Relaxed crystal structures

Cr3B2 (Cmmm), relaxed in r2SCAN:
{"group": "Cmmm", "cell": {"a": 2.901, "b": 10.931, "c": 2.881}, "sites": [["Cr", "2a", 0, 0, 0], ["Cr", "4j", 0, 0.3589, 0.5], ["B", "4i", 0, 0.205, 0]]}

Cr3B2 (Cmmm), no spin, relaxed in r2SCAN:
{"group": "Cmmm", "cell": {"a": 2.89, "b": 10.714, "c": 2.868}, "sites": [["Cr", "2a", 0, 0, 0], ["Cr", "4j", 0, 0.3611, 0.5], ["B", "4i", 0, 0.2041, 0]]}

Cr5B4 (Immm), relaxed in r2SCAN:
{"group": "Immm", "cell": {"a": 2.898, "b": 18.718, "c": 2.901}, "sites": [["Cr", "2a", 0, 0, 0], ["Cr", "4g", 0, 0.418, 0], ["Cr", "4h", 0, 0.206, 0.5], ["B", "4g", 0, 0.1193, 0], ["B", "4h", 0, 0.327, 0.5]]}

Cr5B4 (P42/mmc), relaxed in r2SCAN:
{"group": "P4_2/mmc", "cell": {"a": 2.898, "c": 18.715}, "sites": [["Cr", "2a", 0, 0, 0], ["Cr", "4h", 0.5, 0.5, 0.0825], ["Cr", "4i", 0, 0.5, 0.2061], ["B", "4g", 0, 0, 0.1195], ["B", "4i", 0, 0.5, 0.327]]}

Cr5B4 (P42/mmc), relaxed in PBEsol:
{"group": "P4_2/mmc", "cell": {"a": 2.878, "c": 18.463}, "sites": [["Cr", "2a", 0, 0, 0], ["Cr", "4h", 0.5, 0.5, 0.0805], ["Cr", "4i", 0, 0.5, 0.2058], ["B", "4g", 0, 0, 0.1178], ["B", "4i", 0, 0.5, 0.3279]]}
